Relaxed crystal structures

VOF (P21/m), relaxed in r2SCAN+U+rVV10:
{"group": "P2_1/m", "cell": {"a": 3.744, "b": 3.233, "c": 5.146, "beta": 105.48}, "sites": [["V", "2e", 0.1908, 0.25, 0.3032], ["O", "2e", 0.7367, 0.25, 0.4491], ["F", "2e", 0.7557, 0.25, 0.9425]]}

V2O4F (C2/m), relaxed in r2SCAN+U+rVV10:
{"group": "C2/m", "cell": {"a": 11.563, "b": 3.735, "c": 9.027, "beta": 112.24}, "sites": [["V", "4i", 0.976, 0, 0.1862], ["V", "4i", 0.297, 0, 0.1802], ["O", "4i", 0.4533, 0, 0.1451], ["F", "4i", 0.1107, 0, 0.1079], ["O", "4i", 0.7975, 0, 0.1245], ["O", "4i", 0.0442, 0, 0.371], ["O", "4i", 0.3266, 0, 0.3635]]}

V2O4F (C2/m), relaxed in r2SCAN+U+rVV10:
{"group": "C2/m", "cell": {"a": 11.805, "b": 3.66, "c": 8.781, "beta": 107.96}, "sites": [["V", "4i", 0.9857, 0, 0.1769], ["V", "4i", 0.2793, 0, 0.2104], ["O", "4i", 0.4272, 0, 0.1498], ["O", "4i", 0.1085, 0, 0.1098], ["F", "4i", 0.7839, 0, 0.136], ["O", "4i", 0.0386, 0, 0.3631], ["O", "4i", 0.3063, 0, 0.3954]]}
